Relaxed structures: In0.3125Ga0.6875As0.75Sb0.25/In0.125Al0.6875Ga0.1875As0.625Sb0.375 on InP(001)

Each layer is strained to the substrate's lattice, and an alloy is one quasirandom cell.

A superlattice of the two layers (Al17As33Ga19In12Sb15), relaxed in r2SCAN:
96
Lattice="8.3226 0 0 0 8.3226 0 0 0 35.452" pbc="T T T"
Ga 0.119 4.16 0.645
Ga 4.146 0.013 0.686
Ga 4.052 4.134 0.654
In 8.313 8.317 0.732
As 2.199 0.036 2.117
As 2.091 4.111 2.115
Sb 6.236 4.23 2.129
As 6.1 8.256 2.158
In 2.203 6.255 3.615
In 2.129 2.048 3.746
Ga 6.101 6.351 3.68
In 6.202 1.982 3.769
Sb 8.242 6.387 5.154
As 0.01 1.898 5.267
As 4.23 6.292 5.278
As 4.161 2.056 5.389
In 8.306 4.081 6.633
Ga 4.186 4.196 6.607
Ga 4.168 8.319 6.788
Ga 0 0.044 6.859
As 2.098 0.008 8.208
As 6.231 0.015 8.228
Sb 2.185 4.173 8.25
Sb 6.142 4.161 8.28
Ga 2.128 1.981 9.696
Ga 6.201 1.987 9.708
Ga 6.215 6.348 9.695
Ga 2.112 6.36 9.681
As 8.32 2.113 11.01
As 0.008 6.221 10.991
As 4.168 2.011 11.116
As 4.156 6.314 11.098
Ga 0.048 4.18 12.374
Ga 4.114 4.161 12.382
Ga 4.17 0.001 12.548
In 8.286 8.312 12.563
As 2.088 4.149 13.756
As 2.179 0.014 13.929
Sb 6.232 4.232 13.941
As 6.115 8.263 14.048
In 2.099 2.123 15.433
In 2.17 6.199 15.38
Ga 6.117 6.33 15.526
In 6.215 2.012 15.625
Sb 8.267 6.265 17.013
As 0.067 2.043 17.083
As 4.083 2.08 17.132
As 4.187 6.255 17.057
Al 4.137 4.177 18.415
Ga 0.124 0.07 18.55
Al 0.014 4.056 18.45
Al 4.039 8.32 18.468
Sb 6.233 0.088 19.937
As 2.104 0.001 20.024
Sb 6.23 4.056 19.974
Sb 2.08 4.182 20.054
Al 2.094 1.972 21.518
Al 2.068 6.371 21.543
Al 6.236 2.058 21.636
In 6.266 6.246 21.622
As 0.026 2.049 22.942
As 4.141 2.042 22.934
As 4.039 6.277 23.014
As 0.131 6.28 23.07
Al 0.115 4.132 24.325
Al 4.064 4.14 24.262
Ga 0.006 0.037 24.423
Al 4.154 0.018 24.358
As 2.116 0.098 25.716
As 2.121 4.047 25.723
As 6.201 0.004 25.771
Sb 6.219 4.17 25.796
Al 2.183 2.06 27.159
In 2.152 6.244 27.167
Al 6.135 1.956 27.269
Ga 6.152 6.365 27.274
Sb 0.044 2.031 28.689
As 4.113 2.024 28.683
As 4.211 6.289 28.783
Sb 8.263 6.292 28.811
Al 4.154 4.132 30.014
Al 4.062 0.023 30.188
Al 0.009 4.122 30.249
Ga 0.131 0.041 30.377
Sb 6.22 0.1 31.73
Sb 6.171 4.037 31.674
Sb 2.156 4.162 31.733
As 2.147 0.008 31.79
Al 2.12 1.999 33.264
In 6.21 6.206 33.345
Al 2.129 6.329 33.25
Al 6.219 2.096 33.402
As 0.037 2.146 34.647
As 4.136 2.057 34.726
As 0.138 6.17 34.683
As 4.035 6.254 34.798
